Relaxed point defects in Cd5ZnO6 (C2/m)

Each is one defect in a periodic cell, named by the atoms that it adds and removes. Nearby atoms may have rearranged, and its site needn't be the most stable one. Unless it was free, the lattice is the bulk crystal's, which may come from another functional.

One interstitial Se atom (Cd30O36SeZn6), loosely relaxed in r2SCAN:
73
Lattice="-6.6338 -4.9304 -5.349 -6.6338 4.9304 -5.349 3.7695 0 -10.6991" pbc="T T T"
Cd -9.439 0.047 -21.317
Zn -7.202 -0.614 -19.008
Se -8.903 0.605 -18.147
O -6.652 -1.661 -17.426
O -6.44 1.829 -17.264
O -9.774 -0.559 -17.063
Cd -5.775 0.066 -16.122
O -1.801 -3.107 -14.913
O -4.876 -1.507 -14.841
O -1.861 3.221 -14.787
O -7.759 0.033 -14.633
O -2.043 -0.008 -14.648
O -4.698 1.476 -14.606
Cd -4.202 -2.996 -13.464
Cd -6.726 -1.57 -13.361
Zn -9.525 0.003 -13.392
Cd -0.994 1.527 -13.382
Cd -6.661 1.638 -13.35
Cd -3.892 3.189 -13.421
Cd -0.971 -1.655 -13.344
Zn -3.795 0.084 -13.334
O -8.574 -1.569 -12.081
O -2.986 -1.386 -12.138
O -11.233 0.005 -12.121
O -5.622 0.002 -12.104
O 0.107 0.004 -12.133
O -8.599 1.549 -12.083
O -2.886 1.552 -12.055
O -5.834 -3.361 -12.02
O -5.828 3.337 -12.046
Cd -4.737 -1.629 -10.686
Cd -7.552 -0.007 -10.707
Cd -1.919 0.001 -10.679
Cd 0.928 1.604 -10.737
Cd -10.373 1.654 -10.726
Cd -4.742 1.682 -10.689
Cd -1.836 -3.137 -10.557
Cd 1.005 -1.543 -10.64
Cd -1.836 3.14 -10.55
O -3.749 -3.338 -9.336
O -6.555 -1.582 -9.332
O -0.932 -1.517 -9.26
O -9.475 -0.046 -9.348
O -3.909 0.019 -9.299
O -0.878 1.534 -9.272
O -6.6 1.561 -9.32
O 1.714 -0.007 -9.219
O -3.783 3.329 -9.206
Cd -5.667 -3.288 -7.984
Cd -8.407 -1.724 -8.027
Cd -2.872 -1.622 -7.994
Zn -5.673 0.002 -8.045
Zn -0.04 -0.023 -7.952
Cd -2.861 1.6 -8.001
Cd -8.51 1.67 -8.023
Cd -5.707 3.274 -7.989
O -4.795 -1.515 -6.793
O -7.485 -0.014 -6.823
O -7.621 -3.426 -6.72
O -1.805 0 -6.741
O -4.806 1.5 -6.736
O -7.538 3.411 -6.673
Cd -3.79 3.207 -5.487
Cd -6.663 -1.577 -5.394
Cd -6.677 1.604 -5.387
Cd -0.982 -1.652 -5.324
Cd -3.823 -0.03 -5.32
Cd -1 1.648 -5.321
Cd 1.725 0.004 -5.214
O -2.838 1.614 -3.987
O -2.765 -1.516 -3.93
O -0.156 0.021 -3.881
Zn -1.872 -0.035 -2.626

One interstitial Se atom (Cd30O36SeZn6, charge +2), loosely relaxed in r2SCAN:
73
Lattice="-6.6338 -4.9304 -5.349 -6.6338 4.9304 -5.349 3.7695 0 -10.6991" pbc="T T T"
Zn -7.094 -0.866 -19.095
Se -8.488 0.783 -18.375
O -7.059 1.54 -17.451
O -6.628 -1.698 -17.387
O -9.467 -0.196 -17.134
Cd -2.919 -1.587 -16.089
Cd -5.786 0.028 -16.074
O -1.778 -3.167 -14.925
O -1.911 3.202 -14.791
O -4.786 -1.47 -14.714
O -4.804 1.62 -14.732
O -2.163 0.015 -14.61
O -7.711 0.054 -14.64
Cd -6.703 -1.581 -13.362
Cd -1.003 -1.478 -13.41
Zn -9.515 -0.015 -13.377
Zn -3.862 0.071 -13.367
Cd -4.112 -3.018 -13.338
Cd -1.008 1.486 -13.341
Cd -6.643 1.665 -13.326
Cd -3.836 3.245 -13.349
O -8.569 -1.558 -12.107
O -11.278 -0.052 -12.111
O -5.552 0.012 -12.137
O 0.13 -0.04 -12.079
O -8.585 1.569 -12.095
O -2.915 1.57 -12.086
O -5.824 -3.375 -12.006
O -2.898 -1.519 -11.982
O -5.75 3.386 -12.036
Cd -10.362 1.624 -10.763
Cd -4.762 -1.612 -10.658
Cd -7.546 -0.012 -10.729
Cd 0.968 1.61 -10.673
Cd -4.742 1.667 -10.675
Cd 0.967 -1.55 -10.605
Cd -1.925 0.034 -10.648
Cd -1.855 3.189 -10.575
Cd -1.979 -3.104 -10.399
O -9.44 -0.055 -9.377
O -6.558 -1.56 -9.319
O -3.887 0.011 -9.28
O -6.599 1.55 -9.333
O -0.859 1.553 -9.287
O -3.763 3.352 -9.262
O -3.813 -3.367 -9.237
O -0.862 -1.469 -9.24
O 1.899 0.061 -9.184
Zn -5.674 0.007 -8.054
Cd -8.551 1.63 -8.066
Cd -5.688 -3.304 -7.971
Cd -8.37 -1.75 -8.014
Cd -2.884 -1.596 -7.953
Cd -2.847 1.617 -8.021
Cd -5.734 3.259 -8.022
Zn -0.022 0.007 -7.934
O -4.848 -1.5 -6.761
O -7.624 0.009 -6.776
O -4.838 1.493 -6.767
O -7.626 -3.445 -6.705
O -1.813 0.011 -6.719
O -7.696 3.313 -6.719
Cd -3.792 3.168 -5.54
Cd -3.815 -0.022 -5.351
Cd -6.697 1.599 -5.401
Cd -6.595 4.909 -5.35
Cd -0.965 -1.644 -5.322
Cd -0.993 1.645 -5.303
Cd 1.807 0.001 -5.247
O -2.889 1.613 -3.979
O -2.818 -1.56 -3.93
O -0.177 0.004 -3.875
Zn -1.883 -0.057 -2.636

One interstitial Se atom (Cd30O36SeZn6, charge +4), loosely relaxed in r2SCAN:
73
Lattice="-6.6338 -4.9304 -5.349 -6.6338 4.9304 -5.349 3.7695 0 -10.6991" pbc="T T T"
Se -7.911 0.43 -18.488
O -9.299 0.231 -17.486
O -6.979 1.527 -17.512
O -6.63 -1.689 -17.414
Cd -2.908 1.622 -16.058
Cd -8.53 -1.653 -15.96
Cd -2.895 -1.584 -16.026
Cd -5.716 -0.014 -16.044
Cd -2.895 4.853 -16.021
O -4.728 -1.544 -14.678
O -7.69 0.049 -14.743
O -4.796 1.585 -14.7
O -1.962 3.239 -14.71
O -2.186 0.001 -14.566
O -1.901 -3.404 -14.329
Cd -6.676 -1.603 -13.389
Zn -9.46 0.049 -13.438
Zn -3.924 -0.026 -13.393
Cd -4.055 -3.143 -13.288
Cd -0.985 -1.449 -13.346
Cd -6.66 1.668 -13.337
Cd -3.88 3.24 -13.348
Cd -1.132 1.411 -13.194
O -8.545 -1.524 -12.171
O -5.55 0.015 -12.159
O -8.612 1.547 -12.161
O 0.22 -0.023 -12.111
O -5.83 -3.354 -11.972
O -2.883 -1.537 -12.024
O -11.408 0.025 -12.046
O -5.76 3.441 -12.032
O -2.922 1.723 -11.93
Cd -7.678 -3.234 -10.654
Cd -4.784 -1.612 -10.686
Cd -7.589 0 -10.74
Cd -10.409 1.636 -10.736
Cd -4.796 1.667 -10.684
Cd 0.956 -1.565 -10.578
Cd -1.983 0.026 -10.604
Cd 0.942 1.618 -10.648
Cd -1.986 -3.081 -10.457
O -9.478 0.051 -9.392
O -6.625 1.605 -9.384
O -3.825 -3.379 -9.279
O -6.545 -1.499 -9.289
O -0.891 -1.484 -9.263
O -3.933 -0.01 -9.262
O -0.884 1.547 -9.292
O -3.774 3.452 -9.263
O 1.86 0.034 -9.185
Zn -10.517 -1.431 -8.735
Zn -5.694 0.046 -8.082
Cd -8.514 1.637 -8.071
Cd -2.847 1.621 -8.087
Cd -5.785 3.298 -8.074
Cd -5.691 -3.289 -7.985
Cd -8.219 -1.743 -7.883
Cd -2.916 -1.601 -7.945
Zn -0.054 0.029 -7.936
O -4.878 1.462 -6.824
O -7.571 0.046 -6.744
O -1.854 0.041 -6.716
O -7.707 3.29 -6.712
O -7.555 -3.388 -6.562
O -4.825 -1.617 -6.592
Cd -3.846 3.193 -5.836
Cd -1.024 -1.624 -5.353
Cd -3.821 0.035 -5.33
Cd 1.73 0.02 -5.231
O -2.897 -1.58 -3.961
O -2.99 1.817 -4.032
O -0.303 0.058 -3.839
Zn -1.88 -0.108 -2.583

One interstitial Se atom (Cd30O36SeZn6, charge +1, atomic moments summing to 0.8 μB), loosely relaxed in r2SCAN:
73
Lattice="-6.6338 -4.9304 -5.349 -6.6338 4.9304 -5.349 3.7695 0 -10.6991" pbc="T T T"
Cd -9.458 0.009 -21.363
Zn -7.151 -0.711 -19.038
Se -8.728 0.655 -18.158
O -6.649 -1.68 -17.403
O -6.561 1.809 -17.266
O -9.707 -0.467 -17.157
Cd -5.777 0.052 -16.11
O -1.872 -3.16 -14.85
O -4.847 -1.497 -14.803
O -1.877 3.227 -14.781
O -7.758 0.042 -14.652
O -2.069 -0.008 -14.644
O -4.726 1.504 -14.644
Cd -4.149 -3.003 -13.441
Cd -6.715 -1.573 -13.368
Cd -0.976 -1.588 -13.36
Zn -9.518 0.003 -13.382
Cd -0.997 1.511 -13.369
Cd -3.893 3.168 -13.417
Zn -3.816 0.073 -13.341
Cd -6.663 1.641 -13.336
O -8.57 -1.564 -12.097
O -2.964 -1.417 -12.107
O -11.252 -0.009 -12.117
O -5.604 0.004 -12.118
O 0.126 -0.001 -12.118
O -8.61 1.557 -12.086
O -2.895 1.557 -12.057
O -5.81 -3.369 -12.029
O -5.802 3.351 -12.041
Cd -4.747 -1.624 -10.683
Cd -7.556 -0.005 -10.716
Cd -1.922 0.019 -10.666
Cd -10.407 1.646 -10.717
Cd 0.942 1.607 -10.717
Cd -4.751 1.669 -10.682
Cd 0.994 -1.548 -10.63
Cd -1.852 3.15 -10.559
Cd -1.861 -3.082 -10.481
O -9.469 -0.035 -9.366
O -3.76 -3.34 -9.327
O -6.555 -1.576 -9.33
O -3.906 0.01 -9.283
O -0.871 1.54 -9.273
O -6.605 1.56 -9.322
O -0.896 -1.48 -9.236
O 1.801 0.023 -9.203
O -3.775 3.348 -9.243
Cd -5.67 -3.295 -7.994
Cd -8.395 -1.739 -8.026
Cd -2.878 -1.609 -7.969
Zn -5.682 0.003 -8.046
Cd -2.858 1.609 -8.009
Cd -8.539 1.659 -8.026
Cd -5.716 3.27 -8.005
Zn -0.028 -0.005 -7.947
O -4.81 -1.539 -6.752
O -7.516 -0.011 -6.823
O -4.816 1.503 -6.751
O -7.614 -3.43 -6.717
O -1.81 0.01 -6.728
O -7.595 3.367 -6.694
Cd -3.786 3.196 -5.508
Cd -6.675 -1.582 -5.398
Cd -6.677 1.596 -5.393
Cd -0.984 -1.655 -5.325
Cd -3.819 -0.016 -5.332
Cd -0.991 1.651 -5.324
Cd 1.746 0 -5.229
O -2.852 1.621 -3.989
O -2.804 -1.547 -3.945
O -0.17 0.012 -3.882
Zn -1.879 -0.036 -2.637

One interstitial Se atom (Cd30O36SeZn6, charge +3, atomic moments summing to 0.9 μB), loosely relaxed in r2SCAN:
73
Lattice="-6.6338 -4.9304 -5.349 -6.6338 4.9304 -5.349 3.7695 0 -10.6991" pbc="T T T"
Zn -6.968 -1.046 -19.177
Se -8.352 0.673 -18.468
O -7.098 1.514 -17.538
O -6.654 -1.693 -17.371
O -9.434 -0.033 -17.164
Cd -2.926 -1.585 -16.067
Cd -5.781 0.017 -16.069
O -1.786 -3.176 -14.765
O -1.937 3.205 -14.771
O -4.776 -1.502 -14.702
O -7.691 0.043 -14.661
O -4.811 1.615 -14.731
O -2.193 0.011 -14.589
Cd -6.695 -1.592 -13.368
Cd -0.979 -1.441 -13.382
Zn -9.502 -0.003 -13.378
Zn -3.898 0.06 -13.405
Cd -4.095 -3.061 -13.315
Cd -1.036 1.455 -13.312
Cd -6.648 1.663 -13.323
Cd -3.848 3.239 -13.344
O -5.526 0.006 -12.15
O -8.572 -1.54 -12.135
O -11.317 -0.027 -12.079
O 0.166 -0.033 -12.075
O -8.586 1.572 -12.101
O -5.839 -3.373 -11.999
O -2.877 -1.623 -12.001
O -2.911 1.595 -12.045
O -5.75 3.411 -12.046
Cd -10.379 1.644 -10.755
Cd -4.758 -1.622 -10.67
Cd -7.55 -0.01 -10.736
Cd 0.958 1.62 -10.66
Cd -4.758 1.661 -10.679
Cd 0.98 -1.54 -10.579
Cd -1.94 0.013 -10.647
Cd -1.877 3.214 -10.592
Cd -1.966 -3.121 -10.401
O -9.441 -0.007 -9.397
O -6.54 -1.539 -9.317
O -3.886 -0.006 -9.282
O -0.869 1.54 -9.287
O -6.594 1.557 -9.341
O -3.766 3.382 -9.278
O -3.807 -3.382 -9.221
O -0.862 -1.469 -9.25
O 1.951 0.07 -9.189
Zn -5.666 0.009 -8.064
Cd -8.543 1.632 -8.075
Cd -5.688 -3.299 -7.976
Cd -8.309 -1.75 -7.986
Cd -2.848 1.621 -8.042
Cd -5.742 3.268 -8.039
Cd -2.892 -1.6 -7.948
Zn -0.06 0.021 -7.917
O -7.645 0.014 -6.758
O -4.85 1.48 -6.789
O -7.609 -3.433 -6.671
O -4.855 -1.53 -6.702
O -1.839 0.022 -6.706
O -7.705 3.295 -6.725
Cd -3.809 3.174 -5.613
Cd -6.696 1.6 -5.399
Cd -6.613 4.885 -5.359
Cd -0.972 -1.639 -5.327
Cd -3.811 0.009 -5.344
Cd -1.016 1.664 -5.298
Cd 1.781 0.015 -5.241
O -2.942 1.735 -3.98
O -2.835 -1.543 -3.947
O -0.215 0.024 -3.863
Zn -1.866 -0.074 -2.608
